Relaxed structures: P-3m1 Rb2PtC2(10-10) on P31c Si3N4(10-10)

3 cells of Rb2PtC2(10-10) on 2 of Si3N4(10-10), with [1-210] along [0001]; the film is strained by +4.9% and −0.5% in the plane and −2.2% along its normal. The learned potential PET-MAD placed the film on the substrate, for up to three pairs of terminations. DFT then relaxed up to 6 Å on each side of the interface, with the rest of the substrate held and the rest of the film rigid, and the same atoms of each slab alone.

The interface (30 C, 96 N, 15 Pt, 30 Rb and 72 Si atoms), relaxed in r2SCAN+rVV10:
243
Lattice="5.6136 0 0 0 15.4883 0 0 0 56" pbc="T T F"
Si 5.57 0.753 7.274
Si 5.57 8.497 7.274
N 1.598 1.053 7.416
N 1.598 8.797 7.416
N 2.188 3.832 7.551
N 2.188 11.576 7.551
N 4.275 1.631 7.746
N 4.275 9.376 7.746
N 0.08 6.882 7.765
N 0.08 14.626 7.765
Si 2.639 2.337 7.898
Si 2.639 10.081 7.898
N 2.951 6.314 8.122
N 2.951 14.058 8.122
Si 1.681 7.311 8.376
Si 1.681 15.055 8.376
Si 2.659 4.718 8.866
Si 4.455 6.425 8.885
Si 2.659 12.462 8.866
Si 4.455 14.169 8.885
Si 4.406 1.581 9.564
N 4.346 4.861 9.561
Si 4.406 9.325 9.564
N 4.346 12.605 9.561
N 2.893 2.305 9.715
N 2.893 10.049 9.715
N 1.585 7.73 10.046
N 1.585 15.474 10.046
N 0.167 2.429 10.053
N 4.462 7.704 10.059
N 0.167 10.174 10.053
N 4.462 15.448 10.059
N 1.467 4.974 10.179
N 1.467 12.718 10.179
Si 5.582 4.106 10.491
Si 5.582 11.85 10.491
Si 1.6 1.611 10.577
Si 1.6 9.356 10.577
Si 1.617 6.413 11.129
Si 1.617 14.157 11.129
Si 4.442 7.4 11.732
Si 4.442 15.145 11.732
N 3.018 6.502 12.128
N 3.018 14.246 12.128
N 5.298 3.872 12.223
N 0.223 6.506 12.151
N 5.298 11.616 12.223
N 0.223 14.25 12.151
N 1.53 1.687 12.298
N 1.53 9.431 12.298
N 4.337 1.158 12.603
N 4.337 8.902 12.603
Si 5.612 2.301 12.874
Si 5.612 10.045 12.874
Si 5.612 5.221 13.258
Si 5.612 12.966 13.258
Si 2.806 1.349 13.424
Si 2.806 9.093 13.424
Si 2.806 6.173 13.807
Si 2.806 13.917 13.807
N 1.53 5.03 14.078
N 1.53 12.774 14.078
N 4.337 5.559 14.383
N 4.337 13.303 14.383
N 2.491 0 14.458
N 2.491 7.744 14.458
N 3.025 2.628 14.581
N 0.218 2.664 14.56
N 0.218 10.409 14.56
N 3.025 10.372 14.581
Si 1.64 3.558 14.994
Si 1.64 11.303 14.994
Si 4.447 2.557 15.573
Si 4.447 10.301 15.573
Si 2.806 0.222 16.144
Si 4.447 5.501 16.116
Si 2.806 7.966 16.144
Si 4.447 13.245 16.116
N 4.337 1.028 16.389
N 4.337 8.772 16.389
N 1.644 3.872 16.694
N 4.45 3.872 16.694
N 0.218 6.324 16.715
N 3.025 6.324 16.673
N 1.644 11.616 16.694
N 4.45 11.616 16.694
N 0.218 14.068 16.715
N 3.025 14.068 16.673
N 1.53 1.028 16.999
N 1.53 8.772 16.999
Si 5.612 0.222 17.244
Si 5.612 7.966 17.244
Si 1.64 5.501 17.272
Si 1.64 13.245 17.272
Si 1.64 2.557 17.815
Si 1.64 10.301 17.815
Si 4.447 3.558 18.393
Si 4.447 11.303 18.393
N 0.218 2.628 18.807
N 3.025 2.664 18.828
N 0.218 10.372 18.807
N 3.025 10.409 18.828
N 5.298 0 18.93
N 5.298 7.744 18.93
N 1.53 5.559 19.005
N 1.53 13.303 19.005
N 4.337 5.03 19.31
N 4.337 12.774 19.31
Si 5.612 6.173 19.581
Si 5.612 13.917 19.581
Si 5.612 1.349 19.965
Si 5.612 9.093 19.965
Si 2.806 5.221 20.13
Si 2.806 12.966 20.13
Si 2.806 2.301 20.514
Si 2.806 10.045 20.514
N 1.53 1.158 20.785
N 1.53 8.902 20.785
N 4.36 1.725 21.089
N 4.36 9.47 21.094
N 2.505 3.883 21.194
N 3.031 6.512 21.241
N 2.512 11.626 21.206
N 3.033 14.249 21.249
N 0.21 6.514 21.263
N 0.212 14.254 21.265
Si 1.637 7.406 21.672
Si 1.639 15.149 21.671
Si 4.422 6.425 22.263
Si 4.427 14.167 22.27
Si 4.43 1.644 22.812
Si 4.432 9.377 22.816
Si 2.779 4.112 22.912
Si 2.79 11.856 22.926
N 4.275 4.981 23.216
N 4.291 12.721 23.235
N 4.382 0.013 23.337
N 3 2.449 23.349
N 1.665 7.704 23.346
N 4.388 7.751 23.342
N 1.664 15.454 23.342
N 3.01 10.191 23.378
N 0.122 2.311 23.685
N 0.137 10.048 23.687
N 1.546 4.883 23.842
Si 1.657 1.579 23.89
Si 1.675 9.303 23.92
N 1.569 12.637 23.87
Si 5.486 4.699 24.48
Si 1.647 6.454 24.544
Si 5.508 12.457 24.503
Si 1.66 14.225 24.554
Si 4.418 7.353 25.017
Si 4.418 15.128 25.008
N 0.096 14.083 25.237
N 0.096 6.321 25.251
Si 5.475 10.004 25.444
Si 5.5 2.275 25.489
N 1.515 1.613 25.642
N 2.878 6.864 25.674
N 1.486 9.305 25.686
N 2.876 14.663 25.702
N 5.073 3.801 25.833
N 5.145 11.546 25.882
N 4.417 1.054 26.049
N 4.366 8.802 26.014
Si 2.736 0.787 26.465
Si 2.708 8.421 26.495
Rb 5.05 13.554 27.736
Rb 5.154 5.468 27.805
C 2.456 0.928 28.369
Rb 5.31 10.115 28.405
Pt 2.425 3.027 28.854
Pt 2.48 8.191 28.862
C 2.354 15.253 28.918
C 2.391 4.94 29.113
C 2.402 6.211 29.118
Rb 5.244 1.65 29.187
C 2.489 10.167 29.168
C 2.414 11.4 29.436
Pt 2.319 13.405 29.419
Rb 5.236 6.871 30.829
Rb 5.145 12.448 30.959
Rb 2.443 4.418 32.123
Rb 2.399 0.094 32.161
Rb 2.412 10.094 32.359
C 5.201 0.333 33.769
C 5.355 1.587 33.79
Pt 5.279 3.54 33.781
C 5.201 5.496 33.769
C 5.355 6.75 33.79
Pt 5.279 8.703 33.781
C 5.201 10.659 33.769
C 5.355 11.913 33.79
Pt 5.279 13.866 33.781
Rb 2.479 2.106 35.265
Rb 2.479 7.269 35.265
Rb 2.479 12.431 35.265
Rb 5.261 5.001 36.826
Rb 5.261 10.164 36.826
Rb 5.261 15.326 36.826
C 2.394 0.333 38.302
C 2.548 1.587 38.322
Pt 2.473 3.54 38.313
C 2.394 5.496 38.302
C 2.548 6.75 38.322
Pt 2.473 8.703 38.313
C 2.394 10.659 38.302
C 2.548 11.913 38.322
Pt 2.473 13.866 38.313
Rb 5.286 2.106 39.797
Rb 5.286 7.269 39.797
Rb 5.286 12.431 39.797
Rb 2.454 5.001 41.358
Rb 2.454 10.164 41.358
Rb 2.454 15.326 41.358
C 5.201 0.333 42.834
Pt 5.279 3.54 42.845
C 5.201 5.496 42.834
Pt 5.279 8.703 42.845
C 5.201 10.659 42.834
Pt 5.279 13.866 42.845
C 5.355 1.587 42.854
C 5.355 6.75 42.854
C 5.355 11.913 42.854
Rb 2.525 2.256 44.319
Rb 2.525 7.419 44.319
Rb 2.525 12.582 44.319
Rb 5.353 0.039 45.796
Rb 5.353 5.202 45.796
Rb 5.353 10.365 45.796
C 2.553 0.934 47.337
C 2.555 2.201 47.334
Pt 2.556 4.147 47.347
C 2.553 6.097 47.337
C 2.555 7.364 47.334
Pt 2.556 9.31 47.347
C 2.553 11.26 47.337
C 2.555 12.527 47.334
Pt 2.556 14.473 47.347
Rb 5.361 2.289 48.675
Rb 5.361 7.451 48.675
Rb 5.361 12.614 48.675

The strained slab of P-3m1 Rb2PtC2(10-10) alone (30 C, 15 Pt and 30 Rb atoms), relaxed in r2SCAN+rVV10:
75
Lattice="5.6136 0 0 0 15.4883 0 0 0 34.56" pbc="T T F"
Rb 5.227 4.888 6.909
Rb 5.227 10.051 6.909
Rb 5.227 15.213 6.909
C 2.421 1.139 8.207
Pt 2.423 3.089 8.217
C 2.419 5.035 8.206
C 2.421 6.302 8.208
Pt 2.422 8.251 8.216
C 2.42 10.198 8.206
C 2.421 11.465 8.207
Pt 2.423 13.414 8.217
C 2.42 15.36 8.206
Rb 5.234 2.007 9.771
Rb 5.234 7.17 9.771
Rb 5.234 12.333 9.771
Rb 2.441 4.958 11.244
Rb 2.441 10.121 11.244
Rb 2.441 15.284 11.244
C 5.223 0.452 12.737
Pt 5.301 3.659 12.748
C 5.223 5.615 12.737
Pt 5.301 8.822 12.748
C 5.223 10.778 12.737
Pt 5.301 13.985 12.748
C 5.377 1.706 12.758
C 5.377 6.869 12.758
C 5.377 12.032 12.758
Rb 2.501 2.225 14.233
Rb 2.501 7.388 14.233
Rb 2.501 12.551 14.233
Rb 5.283 5.12 15.794
Rb 5.283 10.283 15.794
Rb 5.283 15.445 15.794
C 2.416 0.452 17.269
C 2.57 1.706 17.29
Pt 2.494 3.659 17.281
C 2.416 5.615 17.269
C 2.57 6.869 17.29
Pt 2.494 8.822 17.281
C 2.416 10.778 17.269
C 2.57 12.032 17.29
Pt 2.494 13.985 17.281
Rb 5.308 2.225 18.765
Rb 5.308 7.388 18.765
Rb 5.308 12.551 18.765
Rb 2.476 5.12 20.326
Rb 2.476 10.283 20.326
Rb 2.476 15.445 20.326
C 5.223 0.452 21.802
C 5.377 1.706 21.822
Pt 5.301 3.659 21.813
C 5.223 5.615 21.802
C 5.377 6.869 21.822
Pt 5.301 8.822 21.813
C 5.223 10.778 21.802
C 5.377 12.032 21.822
Pt 5.301 13.985 21.813
Rb 2.546 2.375 23.286
Rb 2.546 7.538 23.286
Rb 2.546 12.701 23.286
Rb 5.375 0.158 24.764
Rb 5.375 5.321 24.764
Rb 5.375 10.484 24.764
C 2.574 1.054 26.304
C 2.577 2.32 26.302
Pt 2.578 4.267 26.315
C 2.574 6.216 26.304
C 2.577 7.483 26.302
Pt 2.578 9.429 26.315
C 2.574 11.379 26.304
C 2.577 12.646 26.302
Pt 2.578 14.592 26.315
Rb 5.382 2.408 27.643
Rb 5.382 7.571 27.643
Rb 5.382 12.733 27.643

The interface (30 C, 96 N, 15 Pt, 30 Rb and 72 Si atoms), relaxed in r2SCAN+rVV10:
243
Lattice="5.6136 0 0 0 15.4883 0 0 0 57.6" pbc="T T F"
N 0.843 6.242 6.801
N 0.843 13.987 6.801
N 1.518 1.291 6.984
N 1.518 9.035 6.984
N 2.784 3.973 7.382
N 2.784 11.717 7.382
Si 0.678 0.008 7.492
Si 0.678 7.752 7.492
Si 1.839 5.329 7.684
Si 1.839 13.073 7.684
Si 1.753 2.566 7.993
Si 1.753 10.31 7.993
Si 4.159 3.574 8.651
Si 4.159 11.318 8.651
N 0.137 2.799 8.889
N 0.137 10.543 8.889
N 5.445 0 9.034
N 5.445 7.744 9.034
N 3.015 2.407 9.191
N 3.015 10.151 9.191
N 1.544 5.553 9.357
N 1.544 13.297 9.357
N 4.273 5.07 9.556
N 4.273 12.814 9.556
Si 5.596 6.179 9.811
Si 5.596 13.924 9.811
Si 5.58 1.431 10.079
Si 5.58 9.175 10.079
Si 2.796 5.232 10.475
Si 2.796 12.976 10.475
Si 2.785 2.238 10.841
Si 2.785 9.982 10.841
N 1.443 1.181 11.053
N 1.443 8.926 11.053
N 4.348 1.651 11.34
N 4.348 9.395 11.34
N 2.494 3.848 11.445
N 2.494 11.592 11.445
N 0.181 6.541 11.499
N 0.181 14.285 11.499
N 2.994 6.516 11.594
N 2.994 14.26 11.594
Si 1.587 7.454 11.956
Si 1.587 15.198 11.956
Si 4.447 6.429 12.541
Si 4.447 14.173 12.541
Si 4.447 1.629 13.084
Si 2.806 4.094 13.113
Si 4.447 9.373 13.084
Si 2.806 11.838 13.113
N 4.337 4.9 13.357
N 4.337 12.644 13.357
N 3.025 2.452 13.641
N 3.025 10.196 13.641
N 1.644 0 13.662
N 4.45 0 13.662
N 0.218 2.452 13.683
N 1.644 7.744 13.662
N 4.45 7.744 13.662
N 0.218 10.196 13.683
N 1.53 4.9 13.967
N 1.53 12.644 13.967
Si 1.64 1.629 14.24
Si 5.612 4.094 14.212
Si 1.64 9.373 14.24
Si 5.612 11.838 14.212
Si 1.64 6.429 14.784
Si 1.64 14.173 14.784
Si 4.447 7.431 15.362
Si 4.447 15.175 15.362
N 0.218 6.5 15.775
N 3.025 6.536 15.796
N 0.218 14.244 15.775
N 3.025 14.281 15.796
N 5.298 3.872 15.898
N 5.298 11.616 15.898
N 1.53 1.687 15.973
N 1.53 9.431 15.973
N 4.337 1.158 16.278
N 4.337 8.902 16.278
Si 5.612 2.301 16.549
Si 5.612 10.045 16.549
Si 5.612 5.221 16.933
Si 5.612 12.966 16.933
Si 2.806 1.349 17.098
Si 2.806 9.093 17.098
Si 2.806 6.173 17.482
Si 2.806 13.917 17.482
N 1.53 5.03 17.753
N 1.53 12.774 17.753
N 2.491 0 18.133
N 4.337 5.559 18.058
N 2.491 7.744 18.133
N 4.337 13.303 18.058
N 0.218 2.664 18.235
N 0.218 10.409 18.235
N 3.025 2.628 18.256
N 3.025 10.372 18.256
Si 1.64 3.558 18.669
Si 1.64 11.303 18.669
Si 4.447 2.557 19.247
Si 4.447 10.301 19.247
Si 2.806 0.222 19.819
Si 4.447 5.501 19.791
Si 2.806 7.966 19.819
Si 4.447 13.245 19.791
N 4.337 1.028 20.064
N 4.337 8.772 20.064
N 3.025 6.324 20.348
N 3.025 14.068 20.348
N 1.644 3.872 20.369
N 4.45 3.872 20.369
N 0.218 6.324 20.39
N 1.644 11.616 20.369
N 4.45 11.616 20.369
N 0.218 14.068 20.39
N 1.53 1.028 20.674
N 1.53 8.772 20.674
Si 5.612 0.222 20.919
Si 1.64 5.501 20.947
Si 5.612 7.966 20.919
Si 1.64 13.245 20.947
Si 1.582 2.561 21.5
Si 1.64 10.309 21.465
Si 4.373 3.576 22.072
Si 4.436 11.326 22.07
N 0.209 10.368 22.432
N 0.139 2.633 22.483
N 2.948 2.712 22.522
N 3.004 10.414 22.5
N 5.297 7.717 22.584
N 5.316 15.473 22.613
N 1.536 5.556 22.684
N 1.563 13.255 22.7
N 4.247 5.076 22.956
N 4.364 12.762 23.013
Si 5.586 6.116 23.184
Si 0.045 13.908 23.303
Si 5.609 9.093 23.536
Si 5.547 1.345 23.665
Si 2.778 5.345 23.901
Si 2.847 12.993 23.875
Si 2.746 2.362 24.198
Si 2.787 10.037 24.17
N 1.471 1.235 24.467
N 1.466 8.937 24.468
N 4.346 9.405 24.644
N 4.248 1.707 24.77
N 0.197 6.294 24.849
N 3.112 14.306 24.944
N 2.61 3.96 24.955
N 2.63 11.571 24.963
N 0.31 14.246 24.967
N 2.946 6.713 25.115
Si 1.355 7.455 25.375
Si 1.71 15.236 25.421
Si 4.538 6.479 26.018
Si 4.542 14.201 26.047
Si 4.65 9.187 26.289
Si 4.021 1.342 26.484
Si 3.378 4.009 26.503
Si 3.494 11.565 26.465
N 5.61 7.86 26.668
N 4.403 12.788 26.956
N 4.763 0.032 27.081
N 4.22 5.28 27.106
N 3.652 10.061 27.22
N 3.388 2.599 27.323
Rb 4.896 3.701 29.599
Rb 4.792 14.098 29.555
Rb 4.784 8.883 29.762
C 2.028 0.466 31.436
C 2.05 4.356 31.419
C 2.029 5.627 31.413
Pt 2.002 7.571 31.429
C 1.981 9.52 31.405
C 1.976 10.792 31.406
Pt 1.984 12.738 31.426
C 2.006 14.683 31.415
Pt 2.048 2.41 31.459
Rb 4.84 0.971 32.791
Rb 4.824 6.094 32.811
Rb 4.792 11.379 32.808
Rb 2.007 9.177 34.439
Rb 2.014 14.35 34.443
Rb 2.016 3.993 34.453
C 4.943 0.68 35.908
Pt 4.867 2.633 35.899
C 4.789 4.588 35.888
C 4.943 5.843 35.908
Pt 4.867 7.796 35.899
C 4.789 9.751 35.888
C 4.943 11.005 35.908
Pt 4.867 12.958 35.899
C 4.789 14.914 35.888
Rb 2.067 1.199 37.383
Rb 2.067 6.361 37.383
Rb 2.067 11.524 37.383
Rb 4.849 4.093 38.945
Rb 4.849 9.256 38.945
Rb 4.849 14.419 38.945
C 2.136 0.68 40.441
Pt 2.06 2.633 40.431
C 1.982 4.588 40.42
C 2.136 5.843 40.441
Pt 2.06 7.796 40.431
C 1.982 9.751 40.42
C 2.136 11.005 40.441
Pt 2.06 12.958 40.431
C 1.982 14.914 40.42
Rb 4.874 1.199 41.915
Rb 4.874 6.361 41.915
Rb 4.874 11.524 41.915
Rb 2.042 4.093 43.477
Rb 2.042 9.256 43.477
Rb 2.042 14.419 43.477
C 4.943 0.68 44.973
Pt 4.867 2.633 44.964
C 4.789 4.588 44.952
C 4.943 5.843 44.973
Pt 4.867 7.796 44.964
C 4.789 9.751 44.952
C 4.943 11.005 44.973
Pt 4.867 12.958 44.964
C 4.789 14.914 44.952
Rb 2.112 1.349 46.437
Rb 2.112 6.511 46.437
Rb 2.112 11.674 46.437
Rb 4.941 4.294 47.914
Rb 4.941 9.457 47.914
Rb 4.941 14.62 47.914
C 2.14 0.027 49.455
C 2.143 1.294 49.453
Pt 2.144 3.24 49.465
C 2.14 5.19 49.455
C 2.143 6.456 49.453
Pt 2.144 8.403 49.465
C 2.14 10.353 49.455
C 2.143 11.619 49.453
Pt 2.144 13.566 49.465
Rb 4.948 1.381 50.794
Rb 4.948 6.544 50.794
Rb 4.948 11.707 50.794
